Relaxed structures: amorphous Sb45Si15Te40

A learned potential made each cell by melting and quenching, and DFT then relaxed it at 0 K.

A cell of the glass, with its volume free (Sb44Si15Te39), relaxed in r2SCAN+rVV10:
98
Lattice="14.8014 0 0 0 14.8014 0 0 0 14.8014" pbc="T T T"
Sb 7.487 2.911 0.214
Sb 0.391 11.521 0.178
Sb 5.334 7.333 0.303
Te 5.712 14.547 0.303
Sb 2.109 1.741 0.518
Te 8.344 7.3 0.462
Te 2.202 7.301 0.842
Si 5.187 9.945 0.841
Sb 3.028 13.829 0.78
Te 12.857 3.046 0.858
Te 7.361 11.252 0.868
Sb 9.437 4.639 1.588
Te 13.154 13.747 1.742
Te 5.2 3.596 1.844
Si 8.545 9.323 1.962
Te 10.976 9.877 2.043
Sb 0.046 1.852 2.53
Te 14.374 9.91 2.634
Te 10.875 2.116 2.822
Sb 10.669 12.575 2.941
Te 3.849 10.601 3.056
Te 1.587 4.197 3.17
Te 11.746 6.194 3.409
Sb 1.885 8.413 3.468
Si 5.383 1.837 3.689
Te 3.438 0.223 3.786
Sb 7.516 5.018 3.805
Te 4.653 6.756 3.897
Sb 14.736 12.574 3.955
Sb 5.776 13.048 3.983
Si 7.657 9.257 4.112
Sb 7.581 0.493 4.154
Si 11.314 3.982 4.521
Si 5.38 9.02 4.601
Sb 14.37 6.132 4.774
Te 8.391 11.483 4.998
Sb 12.232 11.909 5.295
Te 8.707 7.312 5.439
Te 9.099 3.538 5.745
Te 14.788 0.386 5.812
Sb 2.283 3.123 5.829
Te 5.162 3.299 5.765
Te 1.683 10.938 5.992
Sb 13.229 3.86 6.329
Te 13.806 8.303 6.525
Sb 11.869 14.516 6.596
Te 2.245 5.859 6.802
Sb 5.33 12.837 6.842
Sb 6.704 0.656 6.939
Sb 5.743 9.569 7.194
Sb 6.576 6.72 7.401
Si 2.762 12.68 7.449
Te 9.04 13.759 7.711
Si 1.395 14.587 7.822
Te 11.488 5.471 7.881
Sb 3.104 9.012 8.23
Sb 13.469 11.025 8.326
Te 3.004 1.59 8.414
Sb 10.907 9.616 8.506
Si 13.472 6.879 8.587
Si 12.598 13.368 8.903
Sb 0.605 5.089 8.994
Te 10.959 2.08 9.139
Te 8.256 7.132 9.677
Te 3.044 11.439 9.681
Si 9.654 0.043 9.918
Te 7.241 2.736 9.856
Te 14.64 14.497 9.856
Te 7.343 11.445 10.123
Si 12.495 8.341 10.2
Sb 4.298 7.257 10.276
Si 9.826 11.015 10.445
Te 4.95 14.567 10.542
Si 10.996 13.088 10.647
Sb 14.269 10.11 11.002
Sb 8.984 4.711 11.131
Sb 1.599 6.839 11.095
Sb 4.98 3.977 11.264
Sb 1.568 2.502 11.396
Si 8.136 0.862 11.496
Te 13.08 4.677 11.491
Sb 12.379 1.921 11.552
Sb 11.205 7.29 12.234
Sb 5.804 8.602 12.399
Sb 6.827 13.448 12.386
Sb 4.045 1.581 12.555
Te 9.794 9.751 12.66
Te 1.854 13.371 12.871
Sb 2.395 4.81 13.024
Te 11.697 13.444 13.048
Te 9.877 1.894 13.097
Sb 6.871 5.042 13.123
Sb 0.203 0.827 13.406
Te 4.185 10.742 13.44
Sb 12.792 10.813 13.406
Sb 1.114 8.991 13.594
Sb 14.439 4.945 13.959
Sb 13.335 7.67 14.335

A cell of the glass, with its volume free (Sb46Si15Te41), relaxed in r2SCAN+rVV10:
102
Lattice="15.1124 0 0 0 15.1124 0 0 0 15.1124" pbc="T T T"
Si 8.472 10.176 0.118
Sb 9.536 3.234 0.236
Sb 10.374 0.466 0.347
Sb 11.965 12.391 0.639
Te 5.147 4.315 0.847
Te 8.37 7.761 0.902
Te 7.745 14.711 0.885
Te 2.214 6.959 1.142
Sb 11.854 4.32 1.55
Sb 11.422 7.642 1.784
Sb 9.515 11.717 1.971
Sb 3.211 12.9 2.097
Sb 4.84 6.787 2.242
Te 5.513 10.928 2.239
Sb 1.05 4.645 2.251
Te 1.268 0.169 2.38
Te 13.292 1.972 2.383
Sb 7.84 2.749 2.51
Sb 3.472 3.176 2.876
Te 14.076 7.455 2.959
Sb 11.265 0.147 3.06
Te 4.751 14.931 3.341
Sb 7.21 13.581 3.51
Te 14.165 11.981 3.586
Sb 7.802 5.365 3.659
Sb 10.811 9.827 3.747
Si 9.681 1.903 4.123
Sb 3.815 5.472 4.625
Te 8.224 9.035 4.671
Te 2.032 9.612 4.682
Sb 15.061 14.485 4.681
Te 10.29 5.783 5.158
Sb 13.421 6.025 5.312
Sb 13.547 3.045 5.43
Si 14.892 10.509 5.483
Te 8.19 0.428 5.584
Si 10.921 3.317 5.552
Te 10.222 12.311 5.779
Sb 6.212 4.576 5.936
Sb 5.359 1.741 6.118
Te 5.956 12.179 6.299
Sb 2.202 13.509 6.332
Sb 12.907 9.051 6.423
Si 8.182 10.913 6.372
Si 2.565 8.604 6.945
Te 1.187 6.419 7.043
Te 5.072 8.315 6.974
Te 2.536 2.297 7.161
Si 0.57 11.739 7.276
Sb 9.735 2.859 7.827
Te 13.71 13.067 8.035
Sb 11.597 11.106 8.085
Te 11.579 0.779 8.2
Te 13.78 4.104 8.192
Si 2.003 0.08 8.346
Sb 4.752 5.861 8.493
Si 1.357 9.927 8.536
Sb 14.562 8.136 8.624
Te 8.475 9.682 8.573
Te 6.14 1.442 8.831
Te 10.754 6.755 8.842
Sb 4.953 11.676 8.958
Si 11.417 4.364 9.089
Te 8.895 13.69 9.125
Sb 4.033 3.072 9.837
Sb 0.094 1.173 9.9
Sb 7.276 5.247 9.858
Sb 3.786 14.2 10.101
Sb 7.473 11.62 10.424
Te 3.309 7.041 10.651
Te 0.94 4.481 10.784
Te 12.532 9.679 10.791
Sb 10.699 15.078 10.79
Sb 12.919 6.891 10.965
Te 1.943 10.359 10.983
Sb 5.3 8.995 11.218
Si 1.79 12.892 11.28
Sb 14.432 13.809 11.261
Te 9.004 2.159 11.372
Si 11.067 3.676 11.383
Sb 7.838 7.59 11.409
Sb 2.659 1.533 11.999
Te 5.875 4.006 11.987
Te 12.78 2.249 12.62
Te 10.739 5.793 12.781
Sb 14.59 10.136 13.047
Sb 2.481 4.24 13.09
Sb 10.015 9.891 13.144
Te 10.87 12.588 13.138
Te 14.971 7.386 13.217
Te 5.661 12.554 13.465
Si 1.868 12.966 13.653
Sb 6.855 6.473 13.89
Sb 4.783 8.522 14.023
Te 14.919 14.397 14.042
Sb 13.372 4.603 14.137
Te 4.326 1.035 14.34
Si 3.785 13.727 14.734
Sb 12.284 9.629 14.928
Te 1.792 10.747 14.869
Te 0.634 3.07 15.014
Si 6.162 10.56 14.956

A cell of the glass, with its volume free (Sb44Si15Te39), relaxed in r2SCAN+rVV10:
98
Lattice="14.8678 0 0 0 14.8678 0 0 0 14.8678" pbc="T T T"
Te 9.102 12.261 0.166
Si 5.875 4.644 0.353
Te 12.072 0.335 0.484
Si 11.593 12.701 0.524
Sb 13.089 5.842 0.574
Te 9.02 7.238 0.662
Te 0.498 4.151 1.114
Si 3.988 12.375 1.075
Te 14.536 8.131 1.352
Sb 1.959 10.837 1.643
Sb 7.83 3.809 1.842
Sb 2.266 6.329 1.869
Te 4.207 4.113 2.196
Te 5.381 8.272 2.201
Sb 6.364 1.308 2.26
Sb 11.197 9.292 2.332
Si 7.847 8.007 2.732
Sb 0.437 13.091 2.707
Te 12.219 11.888 2.81
Te 11.504 5.13 2.858
Te 5.659 12.679 2.926
Te 8.798 0.018 3.101
Te 2.391 0.262 3.11
Te 8.794 10.204 3.533
Te 13.487 1.558 4.044
Si 13.22 4.064 4.391
Sb 0.438 5.661 4.418
Sb 12.997 8.313 4.478
Te 8.079 6.395 4.676
Sb 4.012 13.719 5.047
Te 2.724 10.53 5.115
Si 0.632 11.966 5.107
Sb 9.178 1.516 5.462
Te 5.056 1.561 5.593
Sb 4.252 6.566 5.56
Te 1.925 3.639 5.769
Sb 6.515 8.358 6.045
Te 13.428 10.72 6.008
Sb 10.857 14.161 6.205
Sb 11.177 7.189 6.417
Si 7.075 0.473 6.637
Te 6.706 12.877 6.572
Sb 14.542 1.6 6.687
Te 12.434 4.071 6.799
Te 0.888 13.703 6.919
Te 9.754 9.685 6.984
Sb 6.093 4.659 7.051
Sb 0.386 5.573 7.364
Sb 1.623 9.768 7.704
Te 2.92 7.146 8.027
Sb 9.351 12.671 8.206
Sb 13.207 8.098 8.372
Te 12.164 0.351 8.463
Te 6.883 7.029 8.522
Te 8.499 3.341 8.844
Te 3.797 11.219 8.768
Si 7.264 1.143 8.865
Sb 4.057 3.789 8.922
Sb 12.104 12.415 9.375
Sb 9.907 6.535 9.484
Te 0.751 3.381 9.634
Sb 10.779 9.34 9.598
Te 4.957 1.278 9.892
Si 8.507 14.414 10.023
Sb 6.754 10.395 10.131
Sb 12.851 3.587 10.181
Te 0.192 10.312 10.508
Te 12.719 6.368 10.681
Sb 4.109 9.439 10.91
Sb 0.56 13.165 10.896
Sb 4.662 5.537 11.112
Sb 6.922 13.005 11.543
Sb 10.415 0.493 11.602
Sb 3.355 13.499 11.736
Si 11.159 12.872 11.774
Sb 8.257 3.315 11.881
Te 8.674 6.088 11.981
Sb 1.974 5.332 12.062
Te 8.467 9.497 12.23
Sb 0.644 1.495 12.297
Si 9.095 11.923 12.481
Si 3.359 11.134 12.751
Te 13.253 3.056 12.93
Sb 5.452 3.29 12.961
Sb 0.095 8.768 13.197
Te 12.206 9.512 13.242
Si 12.591 11.998 13.427
Si 14.805 12.681 13.367
Sb 2.495 3.117 13.851
Si 1.333 10.932 14.001
Te 3.055 7.193 14.078
Sb 9.311 0.521 14.342
Sb 6.205 0.582 14.346
Te 5.324 10.975 14.314
Sb 6.115 7.183 14.542
Sb 3.362 14.525 14.534
Te 9.659 3.4 14.566
Sb 0.218 14.866 14.778

A cell of the glass, with its volume free (Sb46Si15Te41), relaxed in r2SCAN+rVV10:
102
Lattice="14.9857 0 0 0 14.9857 0 0 0 14.9857" pbc="T T T"
Te 6.542 1.156 0.099
Sb 12.121 2.79 0.516
Sb 9.976 5.786 0.534
Sb 8.166 8 0.615
Si 12.733 13.746 0.64
Te 3.141 12.161 0.971
Sb 3.264 0.121 1.131
Te 3.999 3.352 1.061
Sb 12.242 9.432 1.405
Sb 10.254 14.092 1.527
Si 2.791 7.017 1.632
Te 0.752 8.51 1.744
Sb 9.51 10.294 1.822
Te 14.493 12.827 2.233
Te 0.27 3.792 2.337
Sb 6.387 5.092 2.283
Te 12.041 6.728 2.325
Sb 0.543 0.642 2.397
Sb 8.97 3.667 2.396
Si 2.542 4.814 2.514
Te 4.756 8.389 2.519
Te 6.423 12.86 2.461
Sb 7.334 0.501 2.918
Te 11.554 1.083 3.538
Te 4.841 1.29 4.125
Te 7.718 7.044 4.117
Te 13.207 10.205 4.053
Sb 11.229 12.3 4.194
Si 5.536 3.707 4.346
Sb 12.773 4.169 4.642
Si 8.882 4.912 4.713
Sb 9.339 10.101 4.668
Te 2.899 13.239 4.726
Te 3.34 4.921 4.994
Sb 11.466 8.115 5.182
Sb 4.653 7.876 5.326
Te 14.462 6.386 5.375
Sb 14.493 0.519 5.522
Te 1.993 8.933 5.453
Sb 8.085 13.991 5.634
Te 6.007 10.735 5.937
Sb 10.345 0.826 6.133
Te 7.285 3.585 6.164
Si 2.268 11.294 6.233
Sb 2.232 0.412 6.482
Te 10.694 5.028 6.459
Sb 12.318 13.696 6.596
Sb 13.483 2.742 7.09
Te 0.118 11.788 7.29
Si 14.699 5.054 7.537
Si 4.132 11.246 7.603
Sb 6.377 0.209 7.7
Te 11.955 9.694 7.662
Te 8.344 8.123 7.898
Sb 9.323 12.404 7.954
Si 7.496 10.516 8.076
Te 2.075 5.395 8.422
Sb 14.548 9.061 8.618
Si 4.811 13.256 8.696
Sb 5.335 3.173 9.137
Te 4.1 9.182 9.072
Te 2.505 14.325 9.174
Si 10.264 8.84 9.439
Sb 13.316 6.182 9.454
Te 10.283 1.341 9.648
Sb 2.589 2.359 9.643
Te 13.09 13.421 9.617
Sb 8.179 14.382 9.846
Sb 8.681 5.445 10.003
Si 6.243 10.168 10.065
Te 4.635 5.63 10.645
Te 9.835 11.043 10.553
Sb 0.836 6.57 10.762
Sb 13.84 10.805 10.925
Sb 13.557 3.064 10.964
Te 5.507 12.44 11.016
Te 6.342 1.762 11.379
Sb 10.644 7.078 11.377
Te 1.515 11.5 11.439
Si 6.842 6.414 11.588
Sb 14.132 0.342 11.915
Sb 8.779 3.246 11.941
Si 6.844 8.779 11.941
Sb 11.421 14.414 11.856
Sb 3.406 2.776 12.501
Sb 0.734 4.205 12.475
Sb 2.864 8.691 12.776
Sb 12.026 4.412 13.143
Te 13.972 8.291 13.078
Sb 9.191 9.083 13.071
Te 2.719 0.172 13.275
Te 7.229 5.06 13.714
Te 5.336 9.794 13.743
Te 12.491 12.088 13.732
Te 9.017 12.724 14.055
Te 3.275 6.295 14.258
Sb 0.799 12.111 14.311
Te 10.185 1.083 14.363
Si 0.913 9.46 14.387
Sb 14.293 5.739 14.511
Sb 6.376 13.377 14.614
Sb 14.107 0.862 14.843

A cell of the glass, with its volume free (Sb44Si15Te39), relaxed in r2SCAN+rVV10:
98
Lattice="14.898 0 0 0 14.898 0 0 0 14.898" pbc="T T T"
Sb 0.172 6.541 0.137
Sb 0.587 12.326 0.302
Sb 12.935 8.589 0.523
Sb 12.328 14.15 0.605
Sb 10.374 1.476 0.67
Sb 7.833 3.432 0.697
Sb 0.129 0.283 0.891
Si 7.294 7.514 0.898
Sb 5.571 14.83 1.109
Sb 9.158 9.364 1.187
Te 5.134 8.763 1.462
Sb 6.844 11.203 1.549
Te 8.646 13.782 1.534
Sb 11.584 6.294 1.708
Sb 13.841 4.501 1.876
Sb 3.874 5.427 2.11
Sb 11.198 11.998 2.31
Sb 1.77 7.417 2.378
Sb 2.732 2.786 2.504
Te 7.77 5.617 2.502
Sb 13.381 10.088 2.938
Te 1.003 11.344 2.939
Sb 5.533 2.186 3.157
Te 2.992 13.964 3.566
Te 9.333 8.792 3.986
Si 8.659 14.286 3.981
Te 0.185 5.877 4.144
Si 11.382 7.254 4.142
Te 13.936 0.198 4.252
Te 6.31 11.225 4.343
Te 8.898 1.845 4.403
Si 4.904 0.229 4.796
Te 12.321 3.542 4.884
Te 4.43 5.233 4.883
Te 10.444 12.754 4.928
Sb 4.952 7.978 5.037
Si 6.698 13.634 5.005
Sb 13.552 8.322 5.258
Si 1.246 14.509 5.358
Te 2.312 8.83 5.63
Si 11.19 5.589 5.835
Si 10.823 1.915 6.114
Te 1.976 1.877 6.271
Sb 12.398 14.743 6.63
Te 8.839 5.1 6.673
Sb 11.402 9.979 6.898
Si 4.25 0.932 6.956
Te 3.737 11.973 7.084
Sb 0.965 12.476 7.101
Sb 8.476 9.443 7.4
Te 7.515 13.688 7.438
Te 5.727 2.915 7.577
Te 12.881 6.127 7.694
Te 5.747 7.705 7.716
Te 1.98 5.085 7.82
Si 9.69 2.979 7.9
Te 13.559 1.852 8.336
Sb 2.88 7.772 8.358
Si 3.899 14.066 8.531
Si 11.556 8.079 8.678
Sb 7.721 1.416 8.831
Te 12.268 11.748 8.904
Te 1.448 14.337 9.225
Sb 9.106 7.341 9.301
Te 0.432 9.247 9.675
Sb 8.543 11.232 9.712
Sb 11.06 3.687 10.021
Sb 11.528 0.868 10.052
Sb 5.647 10.746 10.106
Sb 1.107 3.887 10.218
Te 3.44 2.25 10.732
Sb 12.525 9.403 10.74
Sb 5.377 13.591 10.663
Te 4.362 6.5 10.794
Te 8.532 3.833 11.395
Te 9.467 9.225 11.52
Si 2.084 5.857 11.595
Si 0.598 7.678 11.662
Te 13.87 12.783 11.862
Te 13.243 6.587 11.981
Sb 2.838 13.089 12.03
Sb 12.906 0.478 12.518
Si 2.53 0.782 12.614
Sb 9.396 0.702 12.9
Te 5.808 10.431 12.883
Te 9.402 12.733 12.993
Sb 0.33 1.928 13.332
Sb 6.554 0.664 13.355
Te 7.081 6.731 13.427
Sb 4.274 8.001 13.39
Te 1.523 9.209 13.507
Sb 5.701 3.507 13.602
Sb 11.972 11.775 13.7
Sb 9.552 5.007 13.814
Te 2.605 5.012 13.901
Te 12.051 3.282 14.077
Sb 3.707 1.762 14.844
Te 3.357 12.303 14.782

A cell of the glass, with its volume free (Sb46Si15Te41), relaxed in r2SCAN+rVV10:
102
Lattice="15.1044 0 0 0 15.1044 0 0 0 15.1044" pbc="T T T"
Sb 3.635 1.644 0.092
Te 5.329 5.87 0.302
Te 0.065 6.598 0.255
Te 14.695 10.284 0.341
Te 9.065 4.431 0.445
Si 10.956 9.779 0.48
Sb 4.424 13.983 0.483
Sb 12.688 3.905 0.634
Si 7.302 9.048 1.303
Sb 13.655 12.687 1.33
Sb 11.852 1.297 1.594
Te 11.834 7.676 1.552
Sb 10.844 12.145 1.613
Te 7.64 0.659 1.685
Te 3.163 8.966 1.673
Te 7.13 11.371 2.247
Te 1.042 1.784 2.309
Sb 5.411 2.396 2.322
Sb 9.463 2.656 2.646
Si 0.274 5.86 2.664
Sb 2.446 4.295 2.87
Sb 4.236 11.259 2.884
Si 13.478 4.494 3.064
Sb 7.785 7.252 3.188
Si 10.411 7.601 3.604
Te 1.524 13.073 3.602
Te 4.444 0.334 3.973
Te 0.321 7.956 4.065
Sb 14.321 2.411 4.432
Te 11.412 5.32 4.468
Te 4.041 6.657 4.506
Sb 14.294 11.728 4.517
Sb 12.64 14.207 4.704
Sb 10.011 13.021 4.905
Te 8.726 0.405 5.066
Sb 7.272 9.404 5.079
Te 11 9.538 5.078
Sb 4.371 9.74 5.337
Te 6.768 3.687 5.367
Sb 1.579 3.759 5.56
Si 2.348 13.011 6.044
Sb 1.637 6.606 6.176
Si 5.517 5.653 6.319
Te 4.888 12.45 6.271
Sb 4.209 1.827 6.389
Sb 11.953 2.55 6.571
Te 0.755 11.306 6.963
Te 1.893 0.141 7.1
Sb 13.713 6.326 7.319
Te 6.973 7.519 7.257
Te 12.919 15.102 7.339
Sb 11.078 7.569 7.54
Sb 9.471 1.743 7.727
Sb 8.654 4.568 7.755
Sb 9.699 12.929 7.929
Te 6.197 0.354 8.04
Te 12.219 11.692 8.147
Te 4.234 4.869 8.329
Sb 8.188 10.497 8.394
Te 0.594 2.98 8.853
Sb 12.959 4.015 8.89
Si 11.71 9.469 9.241
Sb 5.535 11.745 9.231
Te 3.991 9.342 9.27
Te 0.036 7.177 9.618
Sb 6.648 3.931 9.808
Te 10.391 5.824 9.778
Si 4.904 0.123 10.196
Sb 2.797 13.643 10.26
Sb 10.858 1.239 10.373
Si 13.624 8.924 10.567
Te 13.772 14.637 10.638
Te 9.679 9.804 10.75
Si 15.013 1.697 10.93
Sb 3.686 2.321 10.907
Te 0.026 10.955 10.936
Sb 9.405 13.879 10.854
Si 2.411 9.975 11.203
Te 6.813 6.218 11.524
Te 9.336 3.336 11.593
Sb 7.009 0.132 11.786
Sb 2.565 5.532 11.989
Te 13.579 3.341 12.189
Si 3.412 11.897 12.152
Sb 1.882 0.552 12.257
Te 5.848 11.11 12.341
Sb 12.188 12.046 12.404
Te 12.614 7.906 12.665
Si 5 5.224 12.999
Te 2.089 8.171 12.959
Sb 5.439 2.64 13.167
Te 13.929 13.956 13.602
Sb 11.186 0.754 13.925
Sb 6.709 13.317 13.927
Si 12.643 10.041 14.006
Sb 10.014 13.191 13.961
Sb 8.539 2.116 14.058
Te 8.828 9.157 14.382
Te 2.461 12.359 14.444
Sb 14.907 2.425 14.61
Sb 1.821 4.515 14.652
Sb 5.19 8.622 14.887
